Relaxed structures: Fm-3m Ca(111) on P63/mmc Ru(0001)

3 cells of Ca(111) on 7 of Ru(0001), with [1-21] along [5-4-10]; the film is strained by +5.0% and +5.0% in the plane and −1.6% along its normal. The learned potential PET-MAD placed the film on the substrate, for up to three pairs of terminations. DFT then relaxed up to 6 Å on each side of the interface, with the rest of the substrate held and the rest of the film rigid, and the same atoms of each slab alone.

The interface (Ca12Ru42), relaxed in r2SCAN+rVV10:
54
Lattice="-1.3496 7.0126 0 -5.3983 -4.6751 0 0 0 35.84" pbc="T T F"
Ru -5.397 -3.118 6.645
Ru -4.048 -0.78 6.645
Ru -1.349 -0.78 6.645
Ru -5.397 1.557 6.645
Ru -2.698 1.557 6.645
Ru -4.048 3.895 6.645
Ru -1.349 3.895 6.645
Ru -5.398 -1.558 8.697
Ru -2.699 -1.558 8.697
Ru -4.049 0.779 8.697
Ru -1.349 0.78 8.697
Ru -5.398 3.117 8.697
Ru -2.699 3.117 8.697
Ru -1.349 5.455 8.697
Ru -5.399 -3.118 10.849
Ru -4.049 -0.78 10.849
Ru -1.35 -0.78 10.849
Ru -5.399 1.557 10.849
Ru -2.7 1.557 10.849
Ru -4.049 3.895 10.849
Ru -1.35 3.895 10.849
Ru -5.403 -1.55 13.002
Ru -2.701 -1.55 12.999
Ru -4.051 0.774 12.999
Ru -1.356 0.779 12.999
Ru -5.404 3.121 12.999
Ru -2.695 3.114 13.001
Ru -1.363 5.45 13.001
Ru -5.424 -3.102 15.106
Ru -4.051 -0.779 15.127
Ru -1.362 -0.772 15.128
Ru -5.409 1.543 15.087
Ru -2.699 1.553 15.116
Ru -4.04 3.914 15.088
Ru -1.352 3.899 15.146
Ru -5.386 3.118 17.093
Ru -5.369 -1.571 17.215
Ru -2.701 -1.595 17.198
Ru -4.088 0.813 17.17
Ru -1.331 0.8 17.207
Ru -2.746 3.099 17.18
Ru -1.345 5.505 17.196
Ca -2.949 0.018 19.733
Ca -1.6 3.929 19.729
Ca -5.711 3.16 19.773
Ca -5.241 0.803 23.02
Ca -1.195 1.584 23.024
Ca -3.891 4.701 23.02
Ca -4.798 -1.532 26.164
Ca -3.449 2.364 26.164
Ca -2.099 6.26 26.164
Ca -3.008 0.03 29.244
Ca -5.707 3.147 29.244
Ca -1.658 3.926 29.244

The strained slab of Fm-3m Ca(111) alone (Ca12), relaxed in r2SCAN+rVV10:
12
Lattice="-1.3496 7.0126 0 -5.3983 -4.6751 0 0 0 22.4" pbc="T T F"
Ca -3.016 0.037 6.558
Ca -5.714 3.153 6.559
Ca -1.667 3.932 6.561
Ca -5.262 0.802 9.62
Ca -1.216 1.582 9.621
Ca -3.913 4.702 9.619
Ca -4.817 -1.546 12.761
Ca -3.468 2.35 12.761
Ca -2.118 6.246 12.761
Ca -3.026 0.016 15.842
Ca -5.726 3.133 15.842
Ca -1.677 3.912 15.842
